Computed properties of W2Ru4IrPt (C2)

W2Ru4IrPt was modelled from WRu2Ir (Cmcm; itself a constructed crystal) by replacing 50% of the Ir by Pt in an ordered pattern, then rearranging the Pt and Ir atoms into a pattern of space group C2.

How was it computed?
r2SCAN: meta-GGA DFT (our DFT code), gave the structure
HSE06: hybrid DFT (our DFT code), at the r2SCAN geometry

Computing times, on virtual CPUs of a shared AMD EPYC server
Method | k-points | One run
r2SCAN (our DFT code) | 4×4×4 | 3.4 min on 2 CPUs
r2SCAN (VASP) | 4×4×4 | not given
r2SCAN+D3(BJ)-ATM+SOC (our DFT code) | 4×4×4 | 2.9 min on 6 CPUs
HSE06 (our DFT code) | 4×4×4 | 3.2 min on 12 CPUs
HISS (our DFT code) | 4×4×4 | 3.1 min on 12 CPUs
One run is the wall time to compute the 24-atom cell from scratch, at fixed geometry with those k-points, plus any analysis of its bands, orbitals and charges, which differs between methods.

HSE06 tends to make a metal's bands too wide and its moments too large, so a GGA is often nearer to measurement. The density of states is a broadened average over interpolated bands, and can be 20% or more from the value at the Fermi level itself. The k-mesh alone can make changes of about 3% in the density of states, so its trend here is hardly resolved.

Where are the atoms?
data_W2Ru4IrPt
_symmetry_space_group_name_H-M 'C2'
_symmetry_Int_Tables_number 5
_cell_length_a 10.343
_cell_length_b 9.444
_cell_length_c 7.038
_cell_angle_alpha 90
_cell_angle_beta 96.27
_cell_angle_gamma 90
loop_
_atom_site_label
_atom_site_fract_x
_atom_site_fract_y
_atom_site_fract_z
Ru1 0.2493 0.1633 0.4993
Ru2 0.0834 0.6636 0.1659
Ru3 0.0833 0.1633 0.1659
Ru4 0.2504 0.5011 0.0002
Ru5 0.4163 0.0011 0.3322
Ru6 0.0828 0.0016 0.6673
W1 0.1675 0.9205 0.329
W2 0 0.4186 0
W3 0.334 0.2442 0.1621
W4 0 0.2422 0.5
Pt1 0.167 0.4158 0.334
Ir1 0 0.9156 0
Ir2 0.1664 0.2488 0.8328
Pt2 0 0.7487 0.5

What does the calculation predict?
Formation energy (eV/atom): r2SCAN gives −0.255
Volume per atom (Å³): r2SCAN gives 14.24
Density of states within 0.4 eV of E_F (states/eV per atom): r2SCAN gives 0.51, HSE06 gives 0.32

It has no band gap in r2SCAN, and the states at the Fermi level are mainly Ru d. It has none in HSE06 or HISS either.

What is known of its stability?
At 0 K, the machine-learned potential PET-MAD-S 1.6 finds no imaginary vibration at the zone centre.